Relaxed structures: Fr2AgInCl6

One point defect at a time was put into Fr2AgInCl6: Cl vacancy; In vacancy; Fr vacancy. The perfect cell has 40 atoms. Its lattice was held, and the atoms relaxed.

Fr2AgInCl6 (Fm-3m), relaxed in PBEsol (our DFT code):
{"group": "Fm-3m", "cell": {"a": 10.433}, "sites": [["Ag", "4a", 0, 0, 0], ["Cl", "24e", 0, 0, 0.2566], ["Fr", "8c", 0.25, 0.25, 0.25], ["In", "4b", 0, 0, 0.5]]}

Fr2AgInCl6 (Fm-3m), relaxed in N12 (VASP):
{"group": "Fm-3m", "cell": {"a": 10.56}, "sites": [["Ag", "4a", 0, 0, 0], ["Cl", "24e", 0, 0, 0.2611], ["Fr", "8c", 0.25, 0.25, 0.25], ["In", "4b", 0, 0, 0.5]]}

Fr2AgInCl6 (Fm-3m), relaxed in r2SCAN+D4 (our DFT code):
{"group": "Fm-3m", "cell": {"a": 10.529}, "sites": [["Ag", "4a", 0, 0, 0], ["Cl", "24e", 0, 0, 0.2588], ["Fr", "8c", 0.25, 0.25, 0.25], ["In", "4b", 0, 0, 0.5]]}

A neutral Cl vacancy in Fr2AgInCl6 (Fm-3m), 40-atom cell, spin-polarized, relaxed in r2SCAN (our DFT code):
{"group": "P4mm", "cell": {"a": 10.58, "c": 10.58}, "sites": [["Ag", "1a", 0, 0, 0.0014], ["Ag", "1b", 0.5, 0.5, 0.9855], ["Ag", "2c", 0, 0.5, 0.5025], ["Cl", "1a", 0, 0, 0.2592], ["Cl", "1a", 0, 0, 0.7453], ["Cl", "1b", 0.5, 0.5, 0.7355], ["Cl", "2c", 0, 0.5, 0.2396], ["Cl", "2c", 0, 0.5, 0.7643], ["Cl", "4e", 0, 0.2394, 0.5022], ["Cl", "4e", 0, 0.2595, 0], ["Cl", "4f", 0.2458, 0.5, 0.0073], ["Cl", "4f", 0.2492, 0.5, 0.4898], ["Fr", "4d", 0.2447, 0.2447, 0.2512], ["Fr", "4d", 0.2504, 0.2504, 0.749], ["In", "1a", 0, 0, 0.5035], ["In", "1b", 0.5, 0.5, 0.4967], ["In", "2c", 0, 0.5, 0.0027]]}

A neutral Cl vacancy in Fr2AgInCl6 (Fm-3m), 40-atom cell, spin-polarized, relaxed in PBEsol (our DFT code):
{"group": "P4mm", "cell": {"a": 10.433, "c": 10.433}, "sites": [["Ag", "1a", 0, 0, 0.0011], ["Ag", "1b", 0.5, 0.5, 0.9899], ["Ag", "2c", 0, 0.5, 0.5023], ["Cl", "1a", 0, 0, 0.2558], ["Cl", "1a", 0, 0, 0.7484], ["Cl", "1b", 0.5, 0.5, 0.7419], ["Cl", "2c", 0, 0.5, 0.2425], ["Cl", "2c", 0, 0.5, 0.7609], ["Cl", "4e", 0, 0.243, 0.5023], ["Cl", "4e", 0, 0.2566, 0.9988], ["Cl", "4f", 0.2487, 0.5, 0.0092], ["Cl", "4f", 0.249, 0.5, 0.4863], ["Fr", "4d", 0.2435, 0.2435, 0.2503], ["Fr", "4d", 0.2503, 0.2503, 0.7492], ["In", "1a", 0, 0, 0.5036], ["In", "1b", 0.5, 0.5, 0.5014], ["In", "2c", 0, 0.5, 0.0027]]}

A neutral Cl vacancy in Fr2AgInCl6 (Fm-3m), 40-atom cell, spin-polarized, relaxed in N12 (VASP) (doubtful):
{"group": "P4mm", "cell": {"a": 10.56, "c": 10.56}, "sites": [["Ag", "1a", 0, 0, 0.0037], ["Ag", "1b", 0.5, 0.5, 0.9921], ["Ag", "2c", 0, 0.5, 0.5006], ["Cl", "1a", 0, 0, 0.2596], ["Cl", "1a", 0, 0, 0.7474], ["Cl", "1b", 0.5, 0.5, 0.7455], ["Cl", "2c", 0, 0.5, 0.2377], ["Cl", "2c", 0, 0.5, 0.7629], ["Cl", "4e", 0, 0.2384, 0.5037], ["Cl", "4e", 0, 0.2605, 0.997], ["Cl", "4f", 0.2454, 0.5, 0.0061], ["Cl", "4f", 0.2539, 0.5, 0.4858], ["Fr", "4d", 0.243, 0.243, 0.2496], ["Fr", "4d", 0.2494, 0.2494, 0.7514], ["In", "1a", 0, 0, 0.5056], ["In", "1b", 0.5, 0.5, 0.5106], ["In", "2c", 0, 0.5, 0.0011]]}

A neutral Cl vacancy in Fr2AgInCl6 (Fm-3m), 40-atom cell, spin-polarized, relaxed in r2SCAN+D4 (our DFT code):
{"group": "P4mm", "cell": {"a": 10.529, "c": 10.529}, "sites": [["Ag", "1a", 0, 0, 0.0016], ["Ag", "1b", 0.5, 0.5, 0.9865], ["Ag", "2c", 0, 0.5, 0.5026], ["Cl", "1a", 0, 0, 0.2589], ["Cl", "1a", 0, 0, 0.7458], ["Cl", "1b", 0.5, 0.5, 0.7349], ["Cl", "2c", 0, 0.5, 0.2404], ["Cl", "2c", 0, 0.5, 0.7636], ["Cl", "4e", 0, 0.2401, 0.5023], ["Cl", "4e", 0, 0.2589, 0.9999], ["Cl", "4f", 0.2462, 0.5, 0.0074], ["Cl", "4f", 0.2492, 0.5, 0.4898], ["Fr", "4d", 0.2449, 0.2449, 0.2513], ["Fr", "4d", 0.2507, 0.2507, 0.749], ["In", "1a", 0, 0, 0.5037], ["In", "1b", 0.5, 0.5, 0.4949], ["In", "2c", 0, 0.5, 0.0027]]}

A neutral In vacancy in Fr2AgInCl6 (Fm-3m), 40-atom cell, spin-polarized, relaxed in r2SCAN (our DFT code):
{"group": "Pm-3m", "cell": {"a": 10.58}, "sites": [["Ag", "1a", 0, 0, 0], ["Ag", "3c", 0, 0.5, 0.5], ["Cl", "6e", 0, 0, 0.2594], ["Cl", "6f", 0.2252, 0.5, 0.5], ["Cl", "12h", 0, 0.2397, 0.5], ["Fr", "8g", 0.2546, 0.2546, 0.2546], ["In", "3d", 0, 0, 0.5]]}

A neutral In vacancy in Fr2AgInCl6 (Fm-3m), 40-atom cell, spin-polarized, relaxed in PBEsol (our DFT code):
{"group": "Pm-3m", "cell": {"a": 10.433}, "sites": [["Ag", "1a", 0, 0, 0], ["Ag", "3c", 0, 0.5, 0.5], ["Cl", "6e", 0, 0, 0.2561], ["Cl", "6f", 0.2262, 0.5, 0.5], ["Cl", "12h", 0, 0.242, 0.5], ["Fr", "8g", 0.2547, 0.2547, 0.2547], ["In", "3d", 0, 0, 0.5]]}

A neutral In vacancy in Fr2AgInCl6 (Fm-3m), 40-atom cell, spin-polarized, relaxed in N12 (VASP):
{"group": "Pm-3m", "cell": {"a": 10.56}, "sites": [["Ag", "1a", 0, 0, 0], ["Ag", "3c", 0, 0.5, 0.5], ["Cl", "6e", 0, 0, 0.2607], ["Cl", "6f", 0.222, 0.5, 0.5], ["Cl", "12h", 0, 0.238, 0.5], ["Fr", "8g", 0.2548, 0.2548, 0.2548], ["In", "3d", 0, 0, 0.5]]}

A neutral In vacancy in Fr2AgInCl6 (Fm-3m), 40-atom cell, spin-polarized, relaxed in r2SCAN+D4 (our DFT code):
{"group": "Pm-3m", "cell": {"a": 10.529}, "sites": [["Ag", "1a", 0, 0, 0], ["Ag", "3c", 0, 0.5, 0.5], ["Cl", "6e", 0, 0, 0.2589], ["Cl", "6f", 0.2264, 0.5, 0.5], ["Cl", "12h", 0, 0.2404, 0.5], ["Fr", "8g", 0.2548, 0.2548, 0.2548], ["In", "3d", 0, 0, 0.5]]}

A neutral Fr vacancy in Fr2AgInCl6 (Fm-3m), 40-atom cell, spin-polarized, relaxed in r2SCAN (our DFT code):
{"group": "P-43m", "cell": {"a": 10.58}, "sites": [["Ag", "4e", 0.2526, 0.2526, 0.7474], ["Cl", "12i", 0.0079, 0.2489, 0.2489], ["Cl", "12i", 0.2464, 0.2464, 0.4908], ["Fr", "1a", 0, 0, 0], ["Fr", "3c", 0, 0.5, 0.5], ["Fr", "3d", 0, 0, 0.5], ["In", "4e", 0.2515, 0.2515, 0.2515]]}

A neutral Fr vacancy in Fr2AgInCl6 (Fm-3m), 40-atom cell, spin-polarized, relaxed in PBEsol (our DFT code):
{"group": "P-43m", "cell": {"a": 10.433}, "sites": [["Ag", "4e", 0.2516, 0.2516, 0.7484], ["Cl", "12i", 0.0057, 0.249, 0.249], ["Cl", "12i", 0.2459, 0.2459, 0.494], ["Fr", "1a", 0, 0, 0], ["Fr", "3c", 0, 0.5, 0.5], ["Fr", "3d", 0, 0, 0.5], ["In", "4e", 0.2519, 0.2519, 0.2519]]}

A neutral Fr vacancy in Fr2AgInCl6 (Fm-3m), 40-atom cell, spin-polarized, relaxed in r2SCAN+D4 (our DFT code):
{"group": "P-43m", "cell": {"a": 10.529}, "sites": [["Ag", "4e", 0.2525, 0.2525, 0.7475], ["Cl", "12i", 0.0076, 0.2489, 0.2489], ["Cl", "12i", 0.2467, 0.2467, 0.4916], ["Fr", "1a", 0, 0, 0], ["Fr", "3c", 0, 0.5, 0.5], ["Fr", "3d", 0, 0, 0.5], ["In", "4e", 0.2517, 0.2517, 0.2517]]}
